Relaxed structures: Cmce BaB2Se6(001) on Fd-3m Si(110)

3 cells of BaB2Se6(001) on 6 of Si(110), with [1-10] along [1-1-2]; the film is strained by −0.2% and −3.7% in the plane and +1.2% along its normal. The learned potential PET-MAD placed the film on the substrate, for up to three pairs of terminations. DFT then relaxed up to 6 Å on each side of the interface, with the rest of the substrate held and the rest of the film rigid, and the same atoms of each slab alone.

The interface (24 B, 12 Ba, 12 H, 72 Se and 144 Si atoms), relaxed in r2SCAN+rVV10:
264
Lattice="3.8403 5.431 0 -15.3612 10.862 0 0 0 56" pbc="T T F"
H 0.008 2.223 6.577
H -5.749 4.58 6.577
H -1.909 4.58 6.577
H 1.932 4.58 6.577
H -7.672 7.654 6.577
H -3.832 7.654 6.577
H 0.008 7.654 6.577
H -13.43 10.011 6.577
H -9.589 10.011 6.577
H -5.749 10.011 6.577
H -11.513 13.085 6.577
H -7.672 13.085 6.577
Si 0.008 1.355 7.794
Si -5.753 5.451 7.793
Si -1.913 5.451 7.793
Si 1.927 5.451 7.793
Si -7.672 6.786 7.794
Si -3.832 6.786 7.794
Si 0.008 6.786 7.794
Si -13.434 10.882 7.793
Si -9.593 10.882 7.793
Si -5.753 10.882 7.793
Si -11.513 12.217 7.794
Si -7.672 12.217 7.794
Si -3.834 2.723 9.694
Si 0.006 2.723 9.694
Si -5.754 4.077 9.692
Si -1.914 4.077 9.692
Si 1.927 4.077 9.692
Si -11.515 8.154 9.694
Si -7.675 8.154 9.694
Si -3.834 8.154 9.694
Si -13.434 9.508 9.692
Si -9.594 9.508 9.692
Si -5.754 9.508 9.692
Si -11.515 13.585 9.694
Si 0.004 1.359 11.606
Si -5.758 5.435 11.607
Si -1.918 5.435 11.607
Si 1.922 5.435 11.607
Si -7.677 6.79 11.606
Si -3.836 6.79 11.606
Si 0.004 6.79 11.606
Si -13.439 10.866 11.607
Si -9.598 10.866 11.607
Si -5.758 10.866 11.607
Si -11.517 12.221 11.606
Si -7.677 12.221 11.606
Si -3.84 2.716 13.521
Si 0 2.716 13.521
Si -5.76 4.073 13.521
Si -1.92 4.073 13.521
Si 1.92 4.073 13.521
Si -11.521 8.147 13.521
Si -7.681 8.146 13.521
Si -3.84 8.146 13.521
Si -13.441 9.504 13.521
Si -9.601 9.504 13.521
Si -5.76 9.504 13.521
Si -11.521 13.578 13.521
Si 0 1.358 15.441
Si -5.76 5.431 15.441
Si -1.92 5.431 15.441
Si 1.92 5.431 15.441
Si -7.681 6.789 15.441
Si -3.84 6.789 15.441
Si 0 6.789 15.441
Si -13.441 10.862 15.441
Si -9.601 10.862 15.441
Si -5.76 10.862 15.441
Si -11.521 12.22 15.441
Si -7.681 12.22 15.441
Si -3.84 2.715 17.361
Si 0 2.716 17.361
Si -5.76 4.073 17.361
Si -1.92 4.073 17.361
Si 1.92 4.073 17.361
Si -11.521 8.146 17.361
Si -7.681 8.146 17.361
Si -3.84 8.146 17.361
Si -13.441 9.504 17.361
Si -9.601 9.504 17.361
Si -5.76 9.504 17.361
Si -11.521 13.578 17.361
Si 0 1.358 19.281
Si -5.76 5.431 19.281
Si -1.92 5.431 19.281
Si 1.92 5.431 19.281
Si -7.681 6.789 19.281
Si -3.84 6.789 19.281
Si 0 6.789 19.281
Si -13.441 10.862 19.281
Si -9.601 10.862 19.281
Si -5.76 10.862 19.281
Si -11.521 12.22 19.281
Si -7.681 12.22 19.281
Si -3.84 2.715 21.201
Si 0 2.716 21.201
Si -5.76 4.073 21.201
Si -1.92 4.073 21.201
Si 1.92 4.073 21.201
Si -11.521 8.146 21.201
Si -7.681 8.146 21.201
Si -3.84 8.146 21.201
Si -13.441 9.504 21.201
Si -9.601 9.504 21.201
Si -5.76 9.504 21.201
Si -11.521 13.578 21.201
Si 0 1.358 23.121
Si -5.76 5.431 23.121
Si -1.92 5.431 23.121
Si 1.92 5.431 23.121
Si -7.681 6.789 23.121
Si -3.84 6.789 23.121
Si 0 6.789 23.121
Si -13.441 10.862 23.121
Si -9.601 10.862 23.121
Si -5.76 10.862 23.121
Si -11.521 12.22 23.121
Si -7.681 12.22 23.121
Si 1.893 4.032 25.011
Si -5.716 4.082 25.008
Si -7.678 8.165 25.017
Si -9.589 9.521 25.042
Si -11.547 13.54 25.046
Si -9.628 14.899 25.039
Si -3.819 2.706 25.062
Si -0.04 2.699 25.067
Si -1.929 4.1 25.057
Si -11.506 8.155 25.06
Si -3.811 8.182 25.064
Si -5.749 9.514 25.061
Si -5.706 5.531 26.836
Si 1.827 5.355 26.927
Si -7.676 6.776 26.893
Si -9.59 10.939 26.92
Si -0.069 1.218 26.953
Si -1.889 5.509 26.951
Si -13.476 10.796 26.972
Si -5.739 10.815 27.037
Si -11.579 12.178 26.955
Si -7.631 12.221 26.997
Si -3.797 6.894 27.055
Si 0.029 6.859 27.052
Si 1.979 3.75 28.653
Si -5.599 4.129 28.664
Si -0.076 2.687 28.763
Si -1.95 4.061 28.794
Si -7.645 8.182 28.769
Si -11.509 8.339 28.789
Si -9.527 9.566 28.791
Si -9.796 14.755 28.804
Si -3.81 8.449 28.922
Si -11.546 13.211 29.031
Si 0.017 8.09 29.077
Si -5.794 9.658 29.11
Se -5.042 5.751 30.257
Se -8.309 6.721 30.439
Se -1.661 5.526 30.617
Se 1.795 4.891 30.655
Se -9.535 10.651 30.832
Se -13.869 10.205 30.931
Se -7.509 13.227 31.068
Se -0.93 1.984 31.279
B -6.625 6.216 31.412
Se -2.922 8.186 31.362
B 0.03 5.077 31.657
B -8.982 14.291 32.112
B -10.196 9.216 32.176
Ba -12.58 13.077 32.364
Ba -3.72 3.93 32.668
Se -3.276 10.177 32.745
Se -6.003 7.612 32.821
B 2.555 6.057 32.882
B -4.05 7.351 32.852
Se -0.245 3.558 32.971
Se 0.605 6.315 33.239
Ba -6.98 10.787 33.161
Se -11.661 10.065 33.341
Se -9.648 12.929 33.437
Se -9.053 8.249 33.506
Se -11.554 16.131 33.994
Se -2.957 6.74 34.244
Se -2.705 3.626 36.111
Se -5.265 10.867 36.111
Se -11.665 12.677 36.111
Se 0.169 2.332 36.612
Se -0.3 6.24 36.609
Se -6.7 8.05 36.609
Se -2.391 9.573 36.612
Se -13.101 9.861 36.609
Se -8.791 11.384 36.612
B -1.296 3.314 37.595
Ba 2.661 4.712 37.592
Ba -3.74 6.522 37.592
B 0.225 7.927 37.587
Ba -10.14 8.332 37.592
B -6.175 9.737 37.587
B -3.856 10.555 37.595
B -12.576 11.548 37.587
B -10.257 12.365 37.595
Se -0.781 5.005 38.573
Se -7.181 6.815 38.573
Se -1.237 8.908 38.574
Se -7.637 10.719 38.574
Se -14.038 12.529 38.574
Se -9.742 14.057 38.573
Se -2.207 2.184 39.072
Se -4.767 9.425 39.072
Se -11.167 11.235 39.072
Se -3.486 5.806 41.322
Se -9.886 7.616 41.322
Se -12.446 14.858 41.322
Se 0.498 1.385 41.821
Se 0.045 5.293 41.819
Se -6.356 7.104 41.819
Se -2.062 8.626 41.821
Se -8.463 10.436 41.821
Se -8.916 14.345 41.819
Ba -2.461 2.908 42.808
B 1.505 4.308 42.806
B -4.895 6.118 42.806
B -2.575 6.937 42.802
B -8.976 8.747 42.802
Ba -5.021 10.15 42.808
Ba -11.422 11.96 42.808
B -7.455 13.359 42.806
B -11.536 15.988 42.802
Se 0.982 2.624 43.788
Se -5.418 4.434 43.788
Se -1.111 5.951 43.784
Se -7.512 7.762 43.784
Se -7.979 11.675 43.788
Se -10.072 15.003 43.784
Se 2.416 5.435 44.285
Se -3.985 7.245 44.285
Se -10.385 9.055 44.285
Se -2.647 3.457 46.483
Se -5.207 10.698 46.483
Se -11.608 12.509 46.483
Se 0.29 2.331 47.07
Se -0.396 6.169 47.072
Se -6.796 7.979 47.072
Se -2.27 9.572 47.07
Se -13.196 9.79 47.072
Se -8.671 11.383 47.07
Ba 2.68 4.654 47.718
Ba -3.72 6.465 47.718
Ba -10.121 8.275 47.718
B -1.262 3.208 48.019
B 0.273 7.823 48.018
B -6.127 9.634 48.018
B -3.823 10.45 48.019
B -12.528 11.444 48.018
B -10.223 12.26 48.019
Se -4.919 3.501 49.023
Se -0.912 4.92 49.027
Se -7.312 6.73 49.027
Se -7.479 10.742 49.023
Se -13.88 12.552 49.023
Se -9.872 13.971 49.027
Se -2.132 1.995 49.431
Se -4.692 9.236 49.431
Se -11.093 11.047 49.431

The strained slab of Cmce BaB2Se6(001) alone (24 B, 12 Ba and 72 Se atoms), relaxed in r2SCAN+rVV10:
108
Lattice="3.8403 5.431 0 -15.3612 10.862 0 0 0 32" pbc="T T F"
Se -3.291 5.644 6.78
Se -9.692 7.454 6.78
Se -12.252 14.696 6.78
Se 0.509 1.331 7.173
Se 0.305 5.333 7.172
Se -6.096 7.143 7.173
Se -2.052 8.572 7.173
Se -12.497 8.953 7.173
Se -8.452 10.383 7.174
B 1.671 4.243 8.19
B -4.729 6.053 8.19
B -2.43 6.865 8.19
B -8.831 8.676 8.191
B -7.29 13.294 8.19
B -11.39 15.917 8.191
Ba -2.316 2.882 8.464
Ba -4.877 10.123 8.464
Ba -11.277 11.934 8.464
Se 1.019 2.578 9.133
Se -5.382 4.388 9.133
Se -0.876 5.98 9.132
Se -7.277 7.791 9.133
Se -7.942 11.63 9.133
Se -9.836 15.032 9.133
Se 2.577 5.338 9.72
Se -3.823 7.148 9.719
Se -10.224 8.958 9.72
Se -2.584 3.653 11.912
Se -5.144 10.895 11.912
Se -11.544 12.705 11.912
Se 0.29 2.359 12.414
Se -0.179 6.267 12.41
Se -6.579 8.078 12.41
Se -2.27 9.601 12.414
Se -12.98 9.888 12.41
Se -8.67 11.411 12.414
B -3.494 2.523 13.389
B -1.175 3.341 13.397
Ba 2.782 4.739 13.393
Ba -3.619 6.549 13.393
Ba -10.019 8.36 13.393
B -6.054 9.765 13.389
B -3.735 10.582 13.397
B -12.455 11.575 13.389
B -10.135 12.393 13.397
Se -4.956 3.505 14.376
Se -0.66 5.032 14.375
Se -7.061 6.843 14.375
Se -7.516 10.746 14.376
Se -13.917 12.556 14.376
Se -9.621 14.084 14.375
Se -2.086 2.211 14.874
Se -4.646 9.453 14.874
Se -11.046 11.263 14.874
Se -3.365 5.833 17.124
Se -9.765 7.644 17.124
Se -12.325 14.885 17.124
Se 0.619 1.412 17.623
Se 0.166 5.321 17.621
Se -6.235 7.131 17.621
Se -1.941 8.653 17.623
Se -12.635 8.941 17.621
Se -8.342 10.464 17.623
Ba -2.34 2.936 18.61
B 1.626 4.335 18.607
B -4.774 6.146 18.607
B -2.454 6.964 18.603
B -11.175 7.956 18.607
B -8.855 8.774 18.603
Ba -4.901 10.177 18.61
Ba -11.301 11.988 18.61
B -11.415 16.016 18.603
Se 1.103 2.651 19.59
Se -5.298 4.462 19.59
Se -0.99 5.979 19.586
Se -7.391 7.789 19.586
Se -7.858 11.703 19.59
Se -9.951 15.031 19.586
Se 2.537 5.462 20.086
Se -3.864 7.272 20.086
Se -10.264 9.083 20.086
Se -2.526 3.485 22.285
Se -5.086 10.726 22.285
Se -11.487 12.536 22.285
Se 0.411 2.358 22.872
Se -0.275 6.197 22.873
Se -6.675 8.007 22.873
Se -2.149 9.6 22.872
Se -13.075 9.817 22.873
Se -8.55 11.41 22.872
Ba 2.801 4.682 23.519
Ba -3.599 6.492 23.519
Ba -10 8.302 23.519
B -1.141 3.236 23.82
B 0.394 7.851 23.82
B -6.006 9.661 23.82
B -3.702 10.477 23.82
B -12.407 11.472 23.82
B -10.102 12.287 23.82
Se -4.798 3.528 24.825
Se -0.791 4.947 24.829
Se -7.191 6.758 24.829
Se -7.358 10.77 24.825
Se -13.759 12.58 24.825
Se -9.751 13.999 24.829
Se -2.011 2.022 25.233
Se -4.571 9.264 25.233
Se -10.972 11.074 25.233
